Relaxed structures from a DFT study of these cases:
- tricarbonyl(trimethylenemethane)ruthenium adsorbed on a full inhibitor layer of bis(dimethylamino)dimethylsilane (bound by SiMe2(NMe2)2 → SiC6H17N2* + ½ H2; 2.0 per nm²) on bare Mo(110)
- the reaction Ru(tmm)(CO)3 → C7H5O3Ru* + H* (by C-H scission; Ru(tmm)(CO)3 = tricarbonyl(trimethylenemethane)ruthenium) at a full inhibitor layer of bis(dimethylamino)dimethylsilane (bound by SiMe2(NMe2)2 → SiC6H17N2* + ½ H2; 2.0 per nm²) on bare Mo(110)
- the reaction Ru(tmm)(CO)3 → Ru(tmm)(CO)2* + CO* (Ru(tmm)(CO)3 = tricarbonyl(trimethylenemethane)ruthenium) at a full inhibitor layer of bis(dimethylamino)dimethylsilane (bound by SiMe2(NMe2)2 → SiC6H17N2* + ½ H2; 2.0 per nm²) on bare Mo(110)
- the reaction Ru(tmm)(CO)3 → Ru(tmm)(CO)3* (between the inhibitors; Ru(tmm)(CO)3 = tricarbonyl(trimethylenemethane)ruthenium) at a full inhibitor layer of bis(dimethylamino)dimethylsilane (bound by SiMe2(NMe2)2 → SiC6H17N2* + ½ H2; 2.0 per nm²) on bare Mo(110)
- the reaction [C6H17N2Si]* + Ru(tmm)(CO)3 → [C6H17N2Si]Ru(tmm)(CO)2* + CO (Ru(tmm)(CO)3 = tricarbonyl(trimethylenemethane)ruthenium) at a full inhibitor layer of bis(dimethylamino)dimethylsilane (bound by SiMe2(NMe2)2 → SiC6H17N2* + ½ H2; 2.0 per nm²) on bare Mo(110)
- tricarbonyl(trimethylenemethane)ruthenium adsorbed on a full inhibitor layer of bis(dimethylamino)dimethylsilane (bound by SiMe2(NMe2)2 → SiC6H17N2* + ½ H2; 2.0 per nm²), less one molecule per cell, on bare Mo(110)
- the reaction Ru(tmm)(CO)3 → Ru(tmm)(CO)2* + CO* (Ru(tmm)(CO)3 = tricarbonyl(trimethylenemethane)ruthenium) at a full inhibitor layer of bis(dimethylamino)dimethylsilane (bound by SiMe2(NMe2)2 → SiC6H17N2* + ½ H2; 2.0 per nm²), less one molecule per cell, on bare Mo(110)

They can include metastable forms and reference structures, such as a clean host or a free molecule. Learned potentials proposed many of the starting structures, and made any amorphous part.

A slab (C25H57Mo88N6O3RuSi3), relaxed in r2SCAN+rVV10 with the first 44 atoms held:
183
Lattice="12.9631 0 0 -6.1003 11.8623 0 0 0 30" pbc="T T F"
Mo 6.482 0 6
Mo 9.15 0.539 6
Mo 11.819 1.078 6
Mo 1.525 1.618 6
Mo 4.194 2.157 6
Mo 6.863 2.696 6
Mo 9.532 3.235 6
Mo -0.762 3.774 6
Mo 1.906 4.314 6
Mo 4.575 4.853 6
Mo 7.244 5.392 6
Mo -3.05 5.931 6
Mo -0.381 6.47 6
Mo 2.288 7.01 6
Mo 4.957 7.549 6
Mo 7.625 8.088 6
Mo -2.669 8.627 6
Mo 0 9.166 6
Mo 2.669 9.706 6
Mo 5.338 10.245 6
Mo -4.957 10.784 6
Mo -2.288 11.323 6
Mo 0 0 8.223
Mo 2.669 0.539 8.223
Mo 5.338 1.078 8.223
Mo 8.007 1.618 8.223
Mo 10.676 2.157 8.223
Mo 0.381 2.696 8.223
Mo 3.05 3.235 8.223
Mo 5.719 3.774 8.223
Mo 8.388 4.314 8.223
Mo -1.906 4.853 8.223
Mo 0.763 5.392 8.223
Mo 3.431 5.931 8.223
Mo 6.1 6.47 8.223
Mo 8.769 7.01 8.223
Mo -1.525 7.549 8.223
Mo 1.144 8.088 8.223
Mo 3.813 8.627 8.223
Mo 6.482 9.166 8.223
Mo -3.813 9.706 8.223
Mo -1.144 10.245 8.223
Mo 1.525 10.784 8.223
Mo 4.194 11.323 8.223
Mo 6.87 2.685 10.434
Mo -0.378 6.456 10.447
Mo 2.261 7.022 10.423
Mo 5.36 10.239 10.439
Mo -4.972 10.796 10.435
Mo 6.479 0.003 10.462
Mo 9.162 0.545 10.478
Mo 11.811 1.075 10.465
Mo 1.546 1.627 10.465
Mo 4.201 2.158 10.461
Mo 9.516 3.229 10.479
Mo -0.79 3.76 10.46
Mo 1.912 4.319 10.471
Mo 4.561 4.849 10.454
Mo 7.256 5.403 10.473
Mo -3.044 5.943 10.476
Mo 4.942 7.544 10.465
Mo 7.635 8.099 10.47
Mo -2.675 8.618 10.482
Mo -0.008 9.164 10.462
Mo 2.671 9.716 10.459
Mo -2.287 11.312 10.463
Mo 5.651 3.8 12.548
Mo 2.68 0.571 12.567
Mo 5.324 1.095 12.592
Mo 7.971 1.646 12.643
Mo 0.363 2.684 12.552
Mo 8.406 4.341 12.584
Mo -1.932 4.826 12.583
Mo 0.812 5.367 12.553
Mo 3.471 5.915 12.62
Mo 6.123 6.525 12.61
Mo -1.49 7.506 12.65
Mo 1.168 8.053 12.561
Mo 3.813 8.607 12.564
Mo 6.489 9.186 12.571
Mo -3.758 9.708 12.635
Mo -1.154 10.294 12.64
Mo 1.539 10.715 12.626
Mo 4.157 11.329 12.613
Mo 6.863 11.853 12.581
Mo 10.713 2.112 12.758
Mo 2.986 3.195 12.752
Mo 8.713 7.046 12.754
C 4.974 5.358 14.316
H 5.606 4.39 14.425
C -2.672 10.024 14.631
C 3.099 10.914 14.582
H 5.7 6.133 14.693
H -1.574 10.282 14.727
H 2.008 10.627 14.688
H 0.704 3.379 14.945
H -2.32 5.516 14.922
H 8.707 3.569 14.989
H 1.279 5.071 15.016
N -1.412 7.414 15.046
H -0.098 1.047 15.143
H 5.795 1.553 15.147
N 7.891 1.63 15.064
H 7.727 9.52 15.095
H 3.598 10.089 15.106
H 5.686 11.504 15.087
N 10.809 1.542 15.225
N 2.772 3.618 15.244
H -0.583 5.501 15.232
H 0.693 7.397 15.164
N 8.618 7.576 15.21
H 3.899 7.703 15.195
H 6.584 8.172 15.158
H -3.146 10.863 15.157
H 6.985 3.491 15.351
C 1.394 4.07 15.448
H -0.026 8.999 15.385
H 0.469 11.843 15.366
Si 9.298 0.627 15.519
C 11.934 0.626 15.547
H 2.176 1.625 15.534
C 7.944 3.017 15.548
C -1.511 6.012 15.474
Si -2.8 8.43 15.535
C 6.651 1.04 15.611
C -0.151 7.94 15.616
C 7.541 8.542 15.552
H 3.896 1.901 15.763
H 10.373 3.545 15.781
Si 3.935 4.903 15.772
H 9.007 5.567 15.792
H 7.32 6.037 15.798
C 2.913 2.327 15.939
H -0.917 3.064 15.966
C 8.331 6.379 16.026
C 11.018 2.73 16.08
C 3.494 7.622 16.21
H 2.613 8.276 16.261
H 1.12 4.12 16.513
N 3.133 6.25 16.496
H 12.042 0.504 16.634
H 8.151 3.078 16.629
H -1.691 5.913 16.558
H 7.449 8.656 16.64
H 6.592 1.174 16.701
H -0.118 7.788 16.704
H 5.443 3.187 16.884
H 4.24 8.014 16.922
H 2.75 2.432 17.021
H 10.855 2.498 17.142
C 4.971 4.132 17.145
H 8.384 6.603 17.101
C 9.188 0.331 17.38
H 5.763 4.837 17.416
C -2.685 8.585 17.414
H 2.281 11.483 17.583
O -2.211 11.829 17.618
H -1.82 9.192 17.689
C 2.541 6.114 17.812
H -3.567 9.082 17.827
H 4.008 11.735 17.751
H 1.607 6.687 17.877
H -2.588 7.619 17.918
H 8.998 1.228 17.975
H 4.372 3.958 18.044
H 2.301 5.074 18.037
C 2.977 0.041 18.303
O 6.327 10.178 18.363
H 3.212 6.482 18.606
O 0.339 2.816 18.744
C 7.132 10.88 18.776
C 0.803 1.809 19.031
Ru 1.569 0.152 19.6
H -2.617 10.263 20.787
C -3.664 10.466 20.97
H 3.931 0.816 21.062
H -4.3 9.601 21.106
C 2.872 0.964 21.233
C 0.661 0.093 21.647
H 2.578 1.946 21.58
C -4.033 11.699 21.593
H 6.848 11.124 21.802
H 0.32 1.057 22.003

A slab (C25H57Mo88N6O3RuSi3), relaxed in r2SCAN+rVV10 with the first 44 atoms held:
183
Lattice="12.9631 0 0 -6.1003 11.8623 0 0 0 30" pbc="T T F"
Mo 6.482 0 6
Mo 9.15 0.539 6
Mo 11.819 1.078 6
Mo 1.525 1.618 6
Mo 4.194 2.157 6
Mo 6.863 2.696 6
Mo 9.532 3.235 6
Mo -0.762 3.774 6
Mo 1.906 4.314 6
Mo 4.575 4.853 6
Mo 7.244 5.392 6
Mo -3.05 5.931 6
Mo -0.381 6.47 6
Mo 2.288 7.01 6
Mo 4.957 7.549 6
Mo 7.625 8.088 6
Mo -2.669 8.627 6
Mo 0 9.166 6
Mo 2.669 9.706 6
Mo 5.338 10.245 6
Mo -4.957 10.784 6
Mo -2.288 11.323 6
Mo 0 0 8.223
Mo 2.669 0.539 8.223
Mo 5.338 1.078 8.223
Mo 8.007 1.618 8.223
Mo 10.676 2.157 8.223
Mo 0.381 2.696 8.223
Mo 3.05 3.235 8.223
Mo 5.719 3.774 8.223
Mo 8.388 4.314 8.223
Mo -1.906 4.853 8.223
Mo 0.763 5.392 8.223
Mo 3.431 5.931 8.223
Mo 6.1 6.47 8.223
Mo 8.769 7.01 8.223
Mo -1.525 7.549 8.223
Mo 1.144 8.088 8.223
Mo 3.813 8.627 8.223
Mo 6.482 9.166 8.223
Mo -3.813 9.706 8.223
Mo -1.144 10.245 8.223
Mo 1.525 10.784 8.223
Mo 4.194 11.323 8.223
Mo 6.87 2.685 10.433
Mo -0.378 6.456 10.448
Mo 2.26 7.022 10.423
Mo 5.36 10.238 10.439
Mo -4.972 10.796 10.435
Mo 6.479 0.004 10.461
Mo 9.163 0.545 10.478
Mo 11.812 1.075 10.465
Mo 1.546 1.627 10.464
Mo 4.2 2.158 10.461
Mo 9.516 3.229 10.478
Mo -0.79 3.76 10.461
Mo 1.912 4.32 10.472
Mo 4.561 4.85 10.454
Mo 7.256 5.404 10.474
Mo -3.044 5.943 10.475
Mo 4.942 7.543 10.464
Mo 7.634 8.098 10.47
Mo -2.674 8.618 10.482
Mo -0.008 9.163 10.461
Mo 2.671 9.716 10.458
Mo -2.287 11.312 10.462
Mo 5.651 3.801 12.545
Mo 2.681 0.572 12.567
Mo 5.324 1.096 12.591
Mo 7.969 1.647 12.641
Mo 0.364 2.683 12.553
Mo 8.407 4.342 12.584
Mo -1.933 4.828 12.582
Mo 0.812 5.367 12.555
Mo 3.472 5.917 12.621
Mo 6.124 6.524 12.612
Mo 1.168 8.054 12.56
Mo 3.814 8.607 12.564
Mo 6.488 9.186 12.571
Mo -3.758 9.708 12.634
Mo -1.154 10.297 12.639
Mo 1.539 10.715 12.624
Mo 4.154 11.33 12.614
Mo 6.862 11.853 12.58
Mo 2.984 3.194 12.75
Mo -1.49 7.507 12.651
Mo 10.715 2.112 12.758
Mo 8.713 7.047 12.755
C 4.973 5.356 14.315
H 5.594 4.378 14.423
C -2.673 10.034 14.63
C 3.092 10.918 14.582
H 5.71 6.123 14.691
H -1.574 10.289 14.726
H 2 10.633 14.687
H 0.7 3.403 14.943
H -2.32 5.524 14.934
H 8.723 3.572 14.986
H 1.288 5.091 15.011
H -0.1 1.032 15.142
H 5.796 1.573 15.134
N 7.892 1.638 15.06
N -1.413 7.423 15.052
H 7.725 9.527 15.091
H 3.588 10.09 15.104
H 5.676 11.495 15.081
N 10.81 1.538 15.224
N 2.769 3.627 15.249
H -0.583 5.512 15.242
H 0.692 7.411 15.168
N 8.618 7.584 15.213
H 3.913 7.706 15.197
H 6.583 8.177 15.152
H -3.145 10.874 15.156
H 6.998 3.507 15.339
C 1.394 4.09 15.446
H -0.03 9.011 15.39
H 0.462 11.859 15.36
Si 9.294 0.63 15.519
C 11.928 0.615 15.544
H 2.157 1.64 15.538
C 7.952 3.026 15.542
C -1.511 6.023 15.484
Si -2.802 8.441 15.536
C 7.538 8.549 15.549
C 6.647 1.056 15.604
C -0.153 7.952 15.621
H 3.88 1.901 15.772
H 10.39 3.545 15.784
Si 3.938 4.906 15.774
H 9.006 5.576 15.802
H 7.319 6.047 15.808
C 2.899 2.335 15.946
H -0.903 3.048 15.964
C 8.331 6.389 16.033
C 11.029 2.724 16.079
C 3.508 7.627 16.212
H 2.631 8.285 16.265
H 1.116 4.146 16.51
N 3.14 6.256 16.498
H 12.035 0.489 16.631
H 8.154 3.087 16.624
H -1.689 5.928 16.569
H 7.441 8.664 16.637
H 6.583 1.193 16.693
H -0.119 7.8 16.709
H 5.448 3.191 16.882
H 4.257 8.014 16.924
H 2.734 2.444 17.027
H 10.866 2.492 17.142
C 4.974 4.134 17.145
H 8.385 6.617 17.107
C 9.183 0.339 17.38
H 5.765 4.841 17.418
C -2.69 8.61 17.414
H 2.246 11.53 17.592
O 3.945 0.007 17.7
H -1.825 9.218 17.686
H 3.985 11.705 17.746
C 2.552 6.123 17.816
H -3.572 9.112 17.821
H 1.624 6.705 17.886
H -2.595 7.649 17.927
H 9.038 1.246 17.974
H 4.377 3.958 18.044
H 2.303 5.084 18.04
C 3.019 0.085 18.366
O 6.373 10.206 18.358
H 3.229 6.483 18.608
O 0.371 2.868 18.748
C 7.166 10.916 18.781
C 0.826 1.857 19.038
Ru 1.577 0.201 19.626
H -2.639 10.329 20.884
C -3.692 10.531 21.034
H 3.894 0.885 21.149
H -4.329 9.664 21.161
C 2.83 1.031 21.288
C 0.611 0.158 21.646
H 2.524 2.016 21.617
C -4.081 11.768 21.636
H 6.795 11.189 21.789
H 0.257 1.124 21.983

A slab (C25H57Mo88N6O3RuSi3), relaxed in r2SCAN+rVV10 with the first 44 atoms held:
183
Lattice="12.9631 0 0 -6.1003 11.8623 0 0 0 30" pbc="T T F"
Mo 6.482 0 6
Mo 9.15 0.539 6
Mo 11.819 1.078 6
Mo 1.525 1.618 6
Mo 4.194 2.157 6
Mo 6.863 2.696 6
Mo 9.532 3.235 6
Mo -0.762 3.774 6
Mo 1.906 4.314 6
Mo 4.575 4.853 6
Mo 7.244 5.392 6
Mo -3.05 5.931 6
Mo -0.381 6.47 6
Mo 2.288 7.01 6
Mo 4.957 7.549 6
Mo 7.625 8.088 6
Mo -2.669 8.627 6
Mo 0 9.166 6
Mo 2.669 9.706 6
Mo 5.338 10.245 6
Mo -4.957 10.784 6
Mo -2.288 11.323 6
Mo 0 0 8.223
Mo 2.669 0.539 8.223
Mo 5.338 1.078 8.223
Mo 8.007 1.618 8.223
Mo 10.676 2.157 8.223
Mo 0.381 2.696 8.223
Mo 3.05 3.235 8.223
Mo 5.719 3.774 8.223
Mo 8.388 4.314 8.223
Mo -1.906 4.853 8.223
Mo 0.763 5.392 8.223
Mo 3.431 5.931 8.223
Mo 6.1 6.47 8.223
Mo 8.769 7.01 8.223
Mo -1.525 7.549 8.223
Mo 1.144 8.088 8.223
Mo 3.813 8.627 8.223
Mo 6.482 9.166 8.223
Mo -3.813 9.706 8.223
Mo -1.144 10.245 8.223
Mo 1.525 10.784 8.223
Mo 4.194 11.323 8.223
Mo 11.816 1.102 10.448
Mo 1.474 1.644 10.417
Mo -0.785 3.81 10.445
Mo 1.913 4.319 10.449
Mo 4.586 4.851 10.446
Mo 7.274 5.401 10.447
Mo -0.383 6.443 10.431
Mo 0.012 9.151 10.428
Mo 9.137 0.533 10.468
Mo 4.183 2.141 10.454
Mo 6.853 2.685 10.454
Mo 9.53 3.238 10.487
Mo -3.053 5.945 10.465
Mo 2.297 7.002 10.452
Mo 4.953 7.543 10.451
Mo 7.644 8.09 10.456
Mo -2.668 8.626 10.454
Mo 2.67 9.71 10.452
Mo 5.344 10.255 10.466
Mo -4.949 10.788 10.51
Mo -2.284 11.311 10.465
Mo 0.356 11.861 10.492
Mo 5.744 3.739 12.529
Mo 1.14 8.07 12.536
Mo 2.604 0.741 12.586
Mo 10.691 2.153 12.557
Mo 0.381 2.738 12.605
Mo 3.105 3.295 12.617
Mo 8.387 4.29 12.573
Mo 0.782 5.446 12.576
Mo 6.09 6.469 12.599
Mo -1.557 7.574 12.564
Mo 6.422 9.091 12.603
Mo 1.644 10.701 12.637
Mo 4.25 11.355 12.582
Mo 5.38 1.029 12.659
Mo 7.969 1.538 12.738
Mo -1.894 4.864 12.689
Mo 3.469 5.956 12.664
Mo 8.797 7.014 12.71
Mo 3.765 8.557 12.654
Mo -3.837 9.785 12.748
Mo -1.067 10.116 12.674
Mo 6.814 11.841 12.789
C -2.552 11.332 13.903
C 0.885 1.245 14.222
C 7.415 10.109 14.233
O -1.268 11.516 14.291
H 4.019 4.149 14.498
H 0.413 6.333 14.501
C 4.55 6.791 14.503
C 3.101 10.568 14.487
H 5.686 6.677 14.577
H 4.103 11.101 14.605
H 0.625 4.527 14.749
H 9.04 4.563 14.727
H 4.456 7.892 14.7
C -1.312 8.212 14.695
O 6.453 9.423 14.734
O 0.578 2.369 14.755
H 9.426 2.891 14.948
H 3.327 9.561 14.883
H 2.597 3.126 14.999
Ru -4.288 11.473 14.983
N 8.077 1.297 15.13
N -1.348 5.236 15.063
H 7.433 5.279 15.064
C 0.11 5.437 15.086
N 9.034 6.628 15.074
H -1.843 9.093 15.075
H -0.311 8.217 15.153
H 10.199 1.356 15.27
C 8.489 5.299 15.338
H 6.96 3.063 15.408
C 3.427 3.753 15.361
H 6.009 1.582 15.478
C 9.329 1.972 15.517
Si -2.174 6.779 15.474
H 7.204 7.504 15.622
H 0.031 10.225 15.579
H -1.219 3.212 15.655
H -4.388 8.583 15.672
C 6.961 2.031 15.764
Si 2.147 11.468 15.809
H 4.118 3.092 15.902
C 8.254 7.573 15.891
C -1.573 4.158 16.061
H 0.479 5.618 16.098
N 2.954 4.861 16.163
Si 4.113 6.149 16.236
H 2.028 8.559 16.176
H 10.348 4.084 16.335
H 8.579 4.998 16.393
C 0.51 10.794 16.366
H 4.975 11.407 16.446
C 2.718 0.98 16.547
H 3.797 1.039 16.468
H 2.163 1.9 16.617
H 9.349 2.191 16.593
H 5.96 4.554 16.68
H -2.176 10.512 16.701
H -0.187 11.576 16.663
C -3.257 10.469 16.76
H 7.053 2.029 16.862
H 1.428 7.053 16.863
H 4.612 9.147 16.92
C -5.387 11.579 16.929
H 0.136 0.628 17.025
H -1.006 4.373 16.974
H 8.367 7.36 16.963
C 2.117 7.878 17.035
H -3.687 9.534 17.084
C -3.97 11.661 17.052
H 1.438 3.844 17.211
C 5.599 5.468 17.156
H 0.673 10.14 17.222
H 7.08 10.647 17.173
H 6.447 6.141 17.26
N 3.456 7.378 17.25
N 3.054 11.573 17.288
C 2.357 4.406 17.412
C -2.05 6.903 17.35
C 4.487 11.718 17.37
H 10.889 0.894 17.58
H -1.011 6.726 17.647
H -2.308 7.905 17.695
C 4.373 8.414 17.701
H -2.67 6.186 17.895
H 1.779 8.423 17.924
H 3.028 3.744 17.982
H 2.115 5.261 18.045
H 5.309 7.971 18.045
H 5.257 5.2 18.16
H 4.891 11.1 18.181
H 3.928 8.959 18.541
H 1.35 11.831 18.508
C 8.534 0.063 18.552
H 8.771 1.098 18.845
H 2.799 11.273 19.356

A slab (C25H57Mo88N6O3RuSi3), relaxed in r2SCAN+rVV10 with the first 44 atoms held:
183
Lattice="12.9631 0 0 -6.1003 11.8623 0 0 0 30" pbc="T T F"
Mo 6.482 0 6
Mo 9.15 0.539 6
Mo 11.819 1.078 6
Mo 1.525 1.618 6
Mo 4.194 2.157 6
Mo 6.863 2.696 6
Mo 9.532 3.235 6
Mo -0.762 3.774 6
Mo 1.906 4.314 6
Mo 4.575 4.853 6
Mo 7.244 5.392 6
Mo -3.05 5.931 6
Mo -0.381 6.47 6
Mo 2.288 7.01 6
Mo 4.957 7.549 6
Mo 7.625 8.088 6
Mo -2.669 8.627 6
Mo 0 9.166 6
Mo 2.669 9.706 6
Mo 5.338 10.245 6
Mo -4.957 10.784 6
Mo -2.288 11.323 6
Mo 0 0 8.223
Mo 2.669 0.539 8.223
Mo 5.338 1.078 8.223
Mo 8.007 1.618 8.223
Mo 10.676 2.157 8.223
Mo 0.381 2.696 8.223
Mo 3.05 3.235 8.223
Mo 5.719 3.774 8.223
Mo 8.388 4.314 8.223
Mo -1.906 4.853 8.223
Mo 0.763 5.392 8.223
Mo 3.431 5.931 8.223
Mo 6.1 6.47 8.223
Mo 8.769 7.01 8.223
Mo -1.525 7.549 8.223
Mo 1.144 8.088 8.223
Mo 3.813 8.627 8.223
Mo 6.482 9.166 8.223
Mo -3.813 9.706 8.223
Mo -1.144 10.245 8.223
Mo 1.525 10.784 8.223
Mo 4.194 11.323 8.223
Mo 11.809 1.085 10.434
Mo 1.495 1.646 10.419
Mo 4.187 2.151 10.444
Mo 1.915 4.318 10.445
Mo 7.267 5.41 10.449
Mo -0.382 6.435 10.434
Mo -2.662 8.621 10.45
Mo 0.008 9.153 10.433
Mo 2.662 9.717 10.448
Mo 6.458 0.002 10.497
Mo 9.136 0.538 10.48
Mo 6.856 2.68 10.464
Mo 9.501 3.248 10.464
Mo -0.8 3.786 10.472
Mo 4.589 4.848 10.455
Mo -3.049 5.941 10.47
Mo 2.294 7.003 10.455
Mo 4.955 7.555 10.458
Mo 7.645 8.094 10.45
Mo 5.334 10.258 10.451
Mo -4.958 10.792 10.499
Mo -2.281 11.318 10.457
Mo 5.736 3.735 12.536
Mo 1.146 8.072 12.541
Mo 2.625 0.672 12.57
Mo 10.687 2.101 12.64
Mo 0.48 2.749 12.567
Mo 3.106 3.279 12.642
Mo 8.373 4.291 12.57
Mo 0.774 5.444 12.582
Mo 6.088 6.489 12.593
Mo -1.559 7.568 12.557
Mo 3.792 8.548 12.622
Mo 6.439 9.15 12.608
Mo 4.198 11.321 12.601
Mo 12.941 0.029 12.685
Mo 5.372 1.018 12.658
Mo -1.923 4.863 12.703
Mo 3.466 5.947 12.664
Mo 8.796 7.048 12.714
Mo -3.831 9.768 12.728
Mo -1.075 10.114 12.69
Mo 1.651 10.712 12.659
Mo 7.985 1.576 12.779
C -2.431 11.43 13.978
C -0.959 2.096 14.1
C 7.409 10.18 14.253
O -1.145 11.527 14.336
H 3.98 4.204 14.47
H 0.392 6.27 14.523
C 4.52 6.864 14.472
H 5.66 6.804 14.561
C -1.271 8.304 14.639
C 3.012 10.68 14.566
H 4.374 7.964 14.664
O 6.409 9.492 14.697
H 3.996 11.232 14.668
H 0.509 4.464 14.833
H 9.026 4.716 14.761
O -0.049 2.272 14.903
H 2.543 3.188 14.962
H 7.413 5.439 15.03
H -1.795 9.181 15.05
H 3.245 9.676 14.95
Ru -4.168 11.318 14.961
C 0.05 5.411 15.146
N 9.028 6.776 15.099
H -0.269 8.28 15.097
N 7.908 1.381 15.235
H 9.089 3.105 15.229
N -1.416 5.302 15.157
C 3.378 3.815 15.334
C 8.457 5.454 15.348
H 5.797 1.51 15.424
H 6.648 3.06 15.368
H 9.99 1.655 15.534
Si -2.17 6.905 15.467
C 9.051 2.16 15.749
H 7.22 7.681 15.674
C 6.691 2.037 15.755
H -4.347 8.731 15.768
H -0.015 10.235 15.781
H 4.058 3.148 15.879
C 8.271 7.717 15.946
Si 2.072 11.562 15.907
H -1.434 3.355 16.01
N 2.921 4.928 16.135
H 0.449 5.618 16.141
Si 4.082 6.221 16.208
H 1.973 8.669 16.229
C -1.716 4.364 16.278
C 2.516 1.089 16.417
H 3.579 1.294 16.4
H 1.838 1.927 16.408
H 8.494 5.166 16.409
H 4.912 11.511 16.434
C 0.478 10.842 16.531
H 10.202 4.386 16.551
H 5.956 4.651 16.635
H 0.017 0.417 16.764
H 8.964 2.329 16.832
H 1.411 7.092 16.774
C -5.397 11.446 16.815
H -0.224 11.618 16.829
H 6.7 2.077 16.856
H 4.545 9.239 16.93
C -3.142 10.627 16.857
H -2.073 10.79 16.851
H 8.38 7.458 17.008
C 2.069 7.92 17.028
C -4.016 11.736 17.003
C 5.575 5.552 17.119
H 7.166 10.488 17.129
H 1.423 3.916 17.222
H -1.138 4.653 17.162
H 6.407 6.243 17.228
N 3.419 7.444 17.22
H -3.481 9.671 17.226
C -1.986 7.154 17.327
C 2.353 4.468 17.399
H 0.689 10.223 17.402
N 3.029 11.67 17.352
C 4.463 11.828 17.374
H 10.867 1.009 17.562
H -0.951 6.934 17.605
H -2.169 8.191 17.603
C 4.32 8.485 17.695
H 3.031 3.791 17.939
H -2.629 6.519 17.941
H 2.139 5.321 18.044
H 5.264 8.05 18.028
H 1.699 8.378 17.954
H 5.239 5.269 18.122
H 4.907 11.219 18.171
H 3.867 9.004 18.546
H 7.47 0.067 18.632
C 8.555 0.159 18.637
H 8.805 1.193 18.924
H 2.847 11.366 19.428

A slab (C18H51Mo88N6Si3), relaxed in r2SCAN+rVV10 with the first 44 atoms held:
166
Lattice="12.9631 0 0 -6.1003 11.8623 0 0 0 27.5" pbc="T T F"
Mo 6.482 0 6
Mo 9.15 0.539 6
Mo 11.819 1.078 6
Mo 1.525 1.618 6
Mo 4.194 2.157 6
Mo 6.863 2.696 6
Mo 9.532 3.235 6
Mo -0.762 3.774 6
Mo 1.906 4.314 6
Mo 4.575 4.853 6
Mo 7.244 5.392 6
Mo -3.05 5.931 6
Mo -0.381 6.47 6
Mo 2.288 7.01 6
Mo 4.957 7.549 6
Mo 7.625 8.088 6
Mo -2.669 8.627 6
Mo 0 9.166 6
Mo 2.669 9.706 6
Mo 5.338 10.245 6
Mo -4.957 10.784 6
Mo -2.288 11.323 6
Mo 0 0 8.223
Mo 2.669 0.539 8.223
Mo 5.338 1.078 8.223
Mo 8.007 1.618 8.223
Mo 10.676 2.157 8.223
Mo 0.381 2.696 8.223
Mo 3.05 3.235 8.223
Mo 5.719 3.774 8.223
Mo 8.388 4.314 8.223
Mo -1.906 4.853 8.223
Mo 0.763 5.392 8.223
Mo 3.431 5.931 8.223
Mo 6.1 6.47 8.223
Mo 8.769 7.01 8.223
Mo -1.525 7.549 8.223
Mo 1.144 8.088 8.223
Mo 3.813 8.627 8.223
Mo 6.482 9.166 8.223
Mo -3.813 9.706 8.223
Mo -1.144 10.245 8.223
Mo 1.525 10.784 8.223
Mo 4.194 11.323 8.223
Mo 6.847 2.698 10.45
Mo -0.772 3.766 10.445
Mo -0.38 6.461 10.444
Mo -4.969 10.793 10.43
Mo 6.484 0.003 10.474
Mo 9.147 0.541 10.472
Mo 11.817 1.077 10.46
Mo 1.533 1.61 10.452
Mo 4.204 2.16 10.459
Mo 9.519 3.239 10.455
Mo 1.915 4.314 10.454
Mo 4.585 4.868 10.459
Mo 7.266 5.399 10.456
Mo -3.047 5.946 10.462
Mo 2.293 7.018 10.464
Mo 4.947 7.547 10.466
Mo 7.626 8.089 10.472
Mo -2.681 8.62 10.472
Mo 0 9.153 10.461
Mo 2.663 9.714 10.459
Mo 5.341 10.244 10.472
Mo -2.272 11.324 10.472
Mo 0.802 5.362 12.529
Mo -0.005 0.026 12.594
Mo 2.659 0.577 12.573
Mo 8.078 1.566 12.623
Mo 10.72 2.184 12.595
Mo 0.374 2.691 12.595
Mo 3.036 3.247 12.553
Mo 5.739 3.78 12.588
Mo 8.423 4.306 12.562
Mo -1.924 4.82 12.601
Mo 6.073 6.504 12.604
Mo -1.497 7.494 12.605
Mo 1.146 8.099 12.598
Mo 3.842 8.583 12.618
Mo 6.513 9.236 12.582
Mo -3.76 9.713 12.623
Mo -1.159 10.307 12.644
Mo 1.487 10.749 12.614
Mo 4.213 11.334 12.627
Mo 5.336 1.085 12.712
Mo 3.408 5.914 12.68
Mo 8.693 7.037 12.733
C 8.29 0.153 14.471
C 4.388 6.85 14.496
H 4.785 3.585 14.65
H 5.499 6.596 14.594
H 4.384 7.981 14.585
C -2.635 9.92 14.61
H 1.762 10.97 14.62
H 6.628 3.573 14.7
H -1.546 10.209 14.717
H -2.306 5.384 14.844
H 9.316 0.046 14.884
H 0.734 7.339 14.95
N -1.385 7.294 14.951
N 5.679 1.715 15.112
H -0.543 5.367 15.056
N 8.661 7.497 15.126
H 7.816 9.465 15.069
H -3.147 10.727 15.15
C 5.696 3.184 15.152
H 1.595 5.339 15.161
H 6.645 8.148 15.193
H 3.584 1.704 15.337
C -1.461 5.879 15.348
H -0.024 8.895 15.33
H 9.901 2.148 15.387
H 8.973 5.429 15.548
C -0.106 7.819 15.48
Si -2.746 8.311 15.489
C 7.627 8.49 15.528
H 7.319 5.977 15.65
H 4.38 0.208 15.846
Si 7.238 1.002 15.751
C 4.465 1.289 15.842
H 1.592 3.703 15.806
H 3.929 9.337 15.764
C 8.349 6.257 15.872
C 1.734 4.757 16.079
H 5.653 3.588 16.169
Si 3.878 6.48 16.288
C 9.57 2.429 16.389
H -1.595 5.754 16.434
N 8.14 2.248 16.535
H 9.834 3.486 16.524
H 0.009 7.579 16.543
N 3.055 4.994 16.609
H 7.597 8.609 16.62
C 3.364 9.176 16.684
H 2.525 9.876 16.66
H 0.11 10.749 16.651
H 0.942 5.031 16.797
N 2.871 7.813 16.796
H 4.477 1.65 16.878
H 8.449 6.403 16.956
H 10.145 1.848 17.128
C 0.582 11.641 17.072
H 5.942 7.357 17.35
H 6.013 5.597 17.363
C -2.606 8.473 17.358
C 5.344 6.452 17.465
H 4.008 9.458 17.535
H 3.005 3.164 17.614
H -1.699 9.032 17.606
H 1.465 11.32 17.628
H 5.985 0.21 17.793
C 7.654 2.787 17.79
H 7.815 3.873 17.837
C 3.278 4.207 17.806
H -3.445 9.034 17.775
H 6.584 2.606 17.912
H -2.555 7.515 17.882
H 4.322 4.231 18.117
H 1.733 6.648 18.131
C 2.173 7.644 18.059
H 1.364 8.38 18.147
H 4.961 6.45 18.49
H 8.164 2.34 18.658
H 2.664 4.548 18.657
H 2.831 7.79 18.934
